Relaxed point defects in ScZr2Ge3 (Cmcm)

Each is one defect in a periodic cell, named by the atoms that it adds and removes. Nearby atoms may have rearranged, and its site needn't be the most stable one. Unless it was free, the lattice is the bulk crystal's, which may come from another functional.

One Sc vacancy (Ge30Sc9Zr20), relaxed in r2SCAN:
59
Lattice="0 -10.1164 0 -9.6882 5.0582 0 0 0 -11.5434" pbc="T T T"
Zr -5.811 -6.454 -10.584
Zr -1.942 -6.456 -10.595
Ge -3.88 -4.153 -10.566
Zr -7.746 -1.397 -10.595
Zr -3.877 -1.396 -10.584
Zr 0 -1.385 -10.585
Ge -5.808 0.905 -10.566
Ge -7.82 -4.154 -10.504
Ge 0 -4.167 -10.536
Ge -1.868 0.904 -10.504
Ge 0 -6.206 -8.658
Ge -7.757 -5.989 -8.658
Ge -3.872 -6.019 -8.658
Sc -5.803 -3.675 -8.658
Sc -1.942 -3.674 -8.658
Ge -5.816 -0.961 -8.658
Ge -1.931 -0.931 -8.658
Sc -7.746 1.384 -8.658
Sc -3.885 1.383 -8.658
Ge -7.82 -4.154 -6.811
Ge 0 -4.167 -6.779
Ge -1.868 0.904 -6.811
Zr -5.811 -6.454 -6.731
Zr -1.942 -6.456 -6.72
Ge -3.88 -4.153 -6.749
Zr -7.746 -1.397 -6.72
Zr -3.877 -1.396 -6.731
Zr 0 -1.385 -6.73
Ge -5.808 0.905 -6.749
Zr 0 -8.729 -4.833
Ge -3.874 -5.967 -4.791
Ge 0 -5.974 -4.795
Ge -7.741 -5.948 -4.804
Zr -5.819 -3.668 -4.819
Zr -1.93 -3.656 -4.827
Ge -5.814 -0.909 -4.791
Ge -1.947 -0.89 -4.804
Zr -7.758 1.403 -4.827
Zr -3.869 1.39 -4.819
Sc -5.815 -6.452 -2.886
Sc -1.934 -6.456 -2.886
Ge -7.75 -4.118 -2.886
Ge -3.877 -4.108 -2.886
Ge 0 -4.116 -2.886
Sc -7.754 -1.398 -2.886
Sc -3.873 -1.394 -2.886
Sc 0 -1.387 -2.886
Ge -1.938 0.941 -2.886
Ge -5.811 0.951 -2.886
Ge -3.874 -5.967 -0.981
Ge 0 -5.974 -0.977
Ge -7.741 -5.948 -0.968
Zr -5.819 -3.668 -0.952
Ge -5.814 -0.909 -0.981
Ge -1.947 -0.89 -0.968
Zr -3.869 1.39 -0.952
Zr 0 -8.729 -0.939
Zr -1.93 -3.656 -0.944
Zr -7.758 1.403 -0.944

One Zr vacancy (Ge30Sc10Zr19), relaxed in r2SCAN:
59
Lattice="0 -10.1164 0 -9.6882 5.0582 0 0 0 -11.5434" pbc="T T T"
Zr -5.808 -6.453 -10.589
Zr -1.928 -6.455 -10.593
Ge 0 -4.164 -10.563
Ge -7.751 -4.148 -10.556
Ge -3.87 -4.144 -10.562
Zr -7.76 -1.397 -10.593
Zr -3.88 -1.395 -10.589
Zr 0 -1.389 -10.591
Ge -5.818 0.915 -10.562
Ge -1.938 0.91 -10.556
Ge -3.868 -6.002 -8.658
Ge -5.82 -0.944 -8.658
Sc 0 -8.736 -8.637
Ge -7.736 -5.966 -8.642
Ge 0 -6.028 -8.642
Sc -5.819 -3.671 -8.647
Sc -1.926 -3.65 -8.649
Ge -1.952 -0.908 -8.642
Sc -7.762 1.408 -8.649
Sc -3.869 1.387 -8.647
Ge -3.874 -4.146 -6.753
Ge -5.814 0.912 -6.753
Zr -5.81 -6.446 -6.714
Zr -1.952 -6.441 -6.725
Ge -7.834 -4.154 -6.66
Ge 0 -4.141 -6.724
Zr -7.736 -1.382 -6.725
Zr -3.878 -1.388 -6.714
Zr 0 -1.376 -6.718
Ge -1.855 0.905 -6.66
Ge -3.878 -5.988 -4.79
Ge 0 -6.043 -4.806
Ge -7.757 -5.949 -4.795
Zr -5.778 -3.672 -4.816
Zr -1.949 -3.659 -4.816
Ge -5.811 -0.929 -4.79
Ge -1.931 -0.891 -4.795
Zr -7.739 1.4 -4.816
Zr -3.911 1.386 -4.816
Sc -5.808 -6.457 -2.894
Sc -1.942 -6.465 -2.894
Ge -7.811 -4.143 -2.949
Ge -3.875 -4.122 -2.879
Ge 0 -4.114 -2.912
Sc -7.746 -1.407 -2.894
Sc -3.881 -1.399 -2.894
Sc 0 -1.367 -2.895
Ge -5.813 0.936 -2.879
Ge -1.877 0.916 -2.949
Zr 0 -8.74 -0.968
Ge -3.868 -5.97 -0.981
Ge 0 -5.991 -0.997
Ge -7.736 -5.947 -0.989
Zr -1.925 -3.657 -0.964
Ge -5.82 -0.912 -0.981
Ge -1.952 -0.889 -0.989
Zr -7.763 1.402 -0.964
Zr -5.812 -3.671 -0.945
Zr -3.876 1.387 -0.945

One Ge vacancy (Ge29Sc10Zr20, net moment 0.7 μB), relaxed in r2SCAN:
59
Lattice="0 -10.1164 0 -9.6882 5.0582 0 0 0 -11.5434" pbc="T T T"
Zr -5.804 -6.445 -10.585
Zr -1.952 -6.443 -10.637
Ge -7.764 -4.15 -10.555
Ge -3.879 -4.147 -10.568
Zr -7.736 -1.385 -10.637
Zr -3.884 -1.387 -10.585
Zr 0 -1.438 -10.595
Ge -5.809 0.911 -10.568
Ge -1.925 0.908 -10.555
Ge 0 -4.285 -10.495
Sc 0 -8.671 -8.658
Ge -7.755 -6.007 -8.658
Ge -3.816 -6.008 -8.658
Sc -5.816 -3.665 -8.658
Sc -1.93 -3.685 -8.658
Ge -5.872 -0.95 -8.658
Ge -1.933 -0.949 -8.658
Sc -7.758 1.373 -8.658
Sc -3.872 1.393 -8.658
Ge 0 -4.285 -6.82
Ge -7.764 -4.15 -6.76
Ge -1.925 0.908 -6.76
Zr -5.804 -6.445 -6.731
Zr -1.952 -6.443 -6.678
Ge -3.879 -4.147 -6.747
Zr -7.736 -1.385 -6.678
Zr -3.884 -1.387 -6.731
Zr 0 -1.438 -6.72
Ge -5.809 0.911 -6.747
Zr 0 -8.704 -4.828
Ge -7.753 -5.957 -4.796
Ge -3.879 -5.965 -4.788
Ge 0 -5.95 -4.798
Zr -5.823 -3.652 -4.82
Zr -1.923 -3.656 -4.827
Ge -5.809 -0.907 -4.788
Ge -1.935 -0.899 -4.796
Zr -7.765 1.402 -4.827
Zr -3.865 1.406 -4.82
Sc -5.813 -6.446 -2.886
Sc -1.936 -6.443 -2.886
Ge -7.758 -4.11 -2.886
Ge -3.868 -4.104 -2.886
Ge 0 -4.114 -2.886
Sc -7.752 -1.385 -2.886
Sc -3.875 -1.387 -2.886
Sc 0 -1.396 -2.886
Ge -1.93 0.948 -2.886
Ge -5.82 0.954 -2.886
Ge -7.753 -5.957 -0.976
Ge -3.879 -5.965 -0.984
Ge 0 -5.95 -0.974
Zr -5.823 -3.652 -0.951
Ge -5.809 -0.907 -0.984
Ge -1.935 -0.899 -0.976
Zr -3.865 1.406 -0.951
Zr 0 -8.704 -0.943
Zr -1.923 -3.656 -0.945
Zr -7.765 1.402 -0.945
